Relaxed surfaces of Th3O4Se2 (I4/mmm)

Miller indices refer to the conventional cell with roughly a = 4.0 Å, c = 19.7 Å. A slab's termination, or an adsorbate's site, needn't be the most stable one. Unless it was free, the lattice is the bulk crystal's, which may come from another functional.

A (001) slab (4 O, 2 Se and 3 Th atoms), relaxed in r2SCAN+rVV10:
9
Lattice="3.9892 0 0 0 3.9892 0 0 0 23.5663" pbc="T T F"
Se 0 0 7.727
Th 1.995 1.995 9.051
O 1.995 0 10.41
O 0 1.995 10.41
Th 0 0 11.783
O 1.995 0 13.157
O 0 1.995 13.157
Th 1.995 1.995 14.516
Se 0 0 15.84

A (001) slab with CO added as an adsorbate (1 C, 9 O, 4 Se and 6 Th atoms), relaxed in r2SCAN+rVV10 with the first 10 atoms held:
20
Lattice="3.9892 3.9892 0 -3.9892 3.9892 0 0 0 23.5663" pbc="T T F"
Se 0 0 6.477
Se 0 3.989 6.477
Th -1.995 1.995 7.801
Th 1.995 1.995 7.801
O 0 1.995 9.16
O -1.995 3.989 9.16
O 1.995 3.989 9.16
O 0 5.984 9.16
Th 0 0 10.533
Th 0 3.989 10.533
O -0.008 1.995 11.907
O -1.994 3.981 11.907
O 1.995 3.998 11.907
O 0.009 5.984 11.907
Th -1.994 1.995 13.244
Th 1.995 1.995 13.285
Se 0.001 0.001 14.593
Se 0.001 3.99 14.593
C -1.989 5.987 16.013
O -1.986 5.989 17.141

A (001) slab with CO added as an adsorbate (1 C, 9 O, 4 Se and 6 Th atoms), relaxed in r2SCAN+rVV10 with the first 10 atoms held:
20
Lattice="3.9892 3.9892 0 -3.9892 3.9892 0 0 0 23.5663" pbc="T T F"
Se 0 0 6.477
Se 0 3.989 6.477
Th -1.995 1.995 7.801
Th 1.995 1.995 7.801
O 0 1.995 9.16
O -1.995 3.989 9.16
O 1.995 3.989 9.16
O 0 5.984 9.16
Th 0 0 10.533
Th 0 3.989 10.533
O 0 1.994 11.907
O -1.995 3.989 11.907
O 1.995 3.988 11.906
O 0 5.983 11.907
Th 1.995 1.994 13.28
Th 1.995 5.983 13.253
Se 0 3.987 14.576
Se 0 7.976 14.577
O -1.995 5.974 16.45
C -1.996 5.939 17.578
